Relaxed surfaces of CoAs2 (Pnnm)

Miller indices refer to the conventional cell with roughly a = 5.0 Å, b = 5.9 Å, c = 3.1 Å. A slab's termination, or an adsorbate's site, needn't be the most stable one. Unless it was free, the lattice is the bulk crystal's, which may come from another functional.

A (101) slab (20 As and 10 Co atoms), relaxed in r2SCAN with the first 6 atoms held:
30
Lattice="5.8573 0 0 0 5.9423 0 0 0 25.5958" pbc="T T F"
As 5.07 2.698 12.302
As 3.716 5.669 12.302
Co 2.929 1.888 12.798
Co 0 4.86 12.798
As 0.788 1.079 13.294
As 2.141 4.05 13.294
As 3.744 2.703 7.171
As 5.042 5.674 7.171
Co 5.797 1.811 7.743
Co 2.988 4.782 7.743
As 2.123 0.976 7.889
As 0.806 3.947 7.889
As 5.052 1.066 9.716
As 3.733 4.038 9.716
Co 2.922 0.251 10.14
Co 0.007 3.222 10.14
As 2.132 2.402 10.637
As 0.796 5.373 10.637
As 3.725 1.375 14.959
As 5.061 4.346 14.959
Co 5.851 0.555 15.456
Co 2.935 3.526 15.456
As 0.805 2.71 15.88
As 2.124 5.682 15.88
As 3.735 2.801 17.706
As 5.051 5.772 17.706
Co 0.06 1.966 17.853
Co 2.869 4.937 17.853
As 2.113 1.074 18.425
As 0.815 4.045 18.425

A (001) slab (40 As and 20 Co atoms), relaxed in r2SCAN with the first 30 atoms held:
60
Lattice="5.8573 0 0 0 10.1361 0 0 0 29.5326" pbc="T T F"
Co 0 0 11.664
As 3.716 0.95 11.664
As 2.141 4.119 11.664
Co 0 5.068 11.664
As 3.716 6.018 11.664
As 2.141 9.187 11.664
As 0.788 1.585 13.215
Co 2.929 2.534 13.215
As 5.07 3.484 13.215
As 0.788 6.653 13.215
Co 2.929 7.602 13.215
As 5.07 8.552 13.215
Co 0 0 14.766
As 3.716 0.95 14.766
As 2.141 4.119 14.766
Co 0 5.068 14.766
As 3.716 6.018 14.766
As 2.141 9.187 14.766
As 0.788 1.585 16.318
Co 2.929 2.534 16.318
As 5.07 3.484 16.318
As 0.788 6.653 16.318
Co 2.929 7.602 16.318
As 5.07 8.552 16.318
Co 0 0 17.869
As 3.716 0.95 17.869
As 2.141 4.119 17.869
Co 0 5.068 17.869
As 3.716 6.018 17.869
As 2.141 9.187 17.869
As 0.821 6.677 7.123
Co 2.929 7.602 7.123
As 5.037 8.527 7.123
As 3.71 6.049 8.559
As 2.147 9.156 8.559
As 3.789 0.881 8.667
As 2.068 4.187 8.667
Co 0.063 5.225 8.734
Co 5.794 9.979 8.734
As 0.782 1.589 10
Co 2.929 2.534 10.012
As 5.075 3.479 10
As 0.823 6.688 10.212
As 5.034 8.516 10.212
Co 2.929 7.602 10.252
As 0.823 1.62 19.321
Co 2.929 2.534 19.28
As 5.034 3.448 19.321
As 0.782 6.657 19.533
Co 2.929 7.602 19.521
As 5.075 8.547 19.533
Co 0.063 0.157 20.798
Co 5.794 4.911 20.798
As 3.789 5.949 20.865
As 2.068 9.255 20.865
As 3.71 0.981 20.974
As 2.147 4.087 20.974
As 0.821 1.609 22.41
Co 2.929 2.534 22.41
As 5.037 3.459 22.41

A (201) slab (48 As and 24 Co atoms), relaxed in r2SCAN with the first 26 atoms held:
72
Lattice="8.0117 0 0 0 11.7145 0 0 0 25.7955" pbc="T T F"
Co 4.806 0 10.935
Co 4.806 5.857 10.935
As 2.602 0.788 11.181
As 2.602 6.645 11.181
As 4.205 3.716 11.671
As 4.205 9.574 11.671
Co 2.001 2.929 11.916
Co 2.001 8.786 11.916
As 7.809 2.141 12.162
As 7.809 7.998 12.162
As 1.401 5.07 12.652
As 1.401 10.927 12.652
Co 7.209 0 12.898
Co 7.209 5.857 12.898
As 5.005 0.788 13.144
As 5.005 6.645 13.144
As 6.608 3.716 13.633
As 6.608 9.574 13.633
Co 4.404 2.929 13.879
Co 4.404 8.786 13.879
As 2.2 2.141 14.125
As 2.2 7.998 14.125
As 3.804 5.07 14.614
As 3.804 10.927 14.614
Co 1.6 0 14.86
Co 1.6 5.857 14.86
As 5.685 0.79 7.011
Co 7.88 0.216 7.281
As 6.246 6.664 7.437
As 7.507 2.58 7.537
As 7.377 9.83 7.775
As 3.105 2.107 8.239
Co 5.284 2.862 8.171
As 3.234 7.945 8.245
Co 5.416 8.714 8.209
As 4.594 10.941 8.584
As 4.685 5.085 8.651
Co 2.479 0.044 9.095
Co 2.481 5.924 9.057
As 0.188 6.659 9.097
As 0.311 0.742 9.374
As 1.793 3.74 9.557
As 1.85 9.555 9.562
Co 7.611 8.809 9.911
Co 7.634 2.896 9.954
As 5.427 2.122 10.254
As 5.428 7.968 10.283
As 7.02 5.086 10.617
As 6.978 10.911 10.723
As 7.44 6.661 15.073
As 7.398 0.771 15.179
As 0.979 3.735 15.541
As 0.977 9.604 15.513
Co 6.784 2.961 15.842
Co 6.806 8.763 15.885
As 4.612 2.117 16.239
As 4.555 8.017 16.234
As 6.095 5.115 16.422
Co 3.927 5.813 16.7
As 6.217 10.912 16.699
Co 3.924 11.648 16.738
As 1.721 0.772 17.145
As 1.812 6.631 17.212
Co 1.121 2.995 17.625
As 3.3 3.75 17.557
Co 0.99 8.858 17.587
As 3.172 9.627 17.55
As 7.04 7.741 18.02
As 6.91 3.277 18.258
As 0.159 10.908 18.359
Co 6.538 5.641 18.515
As 0.721 5.067 18.784
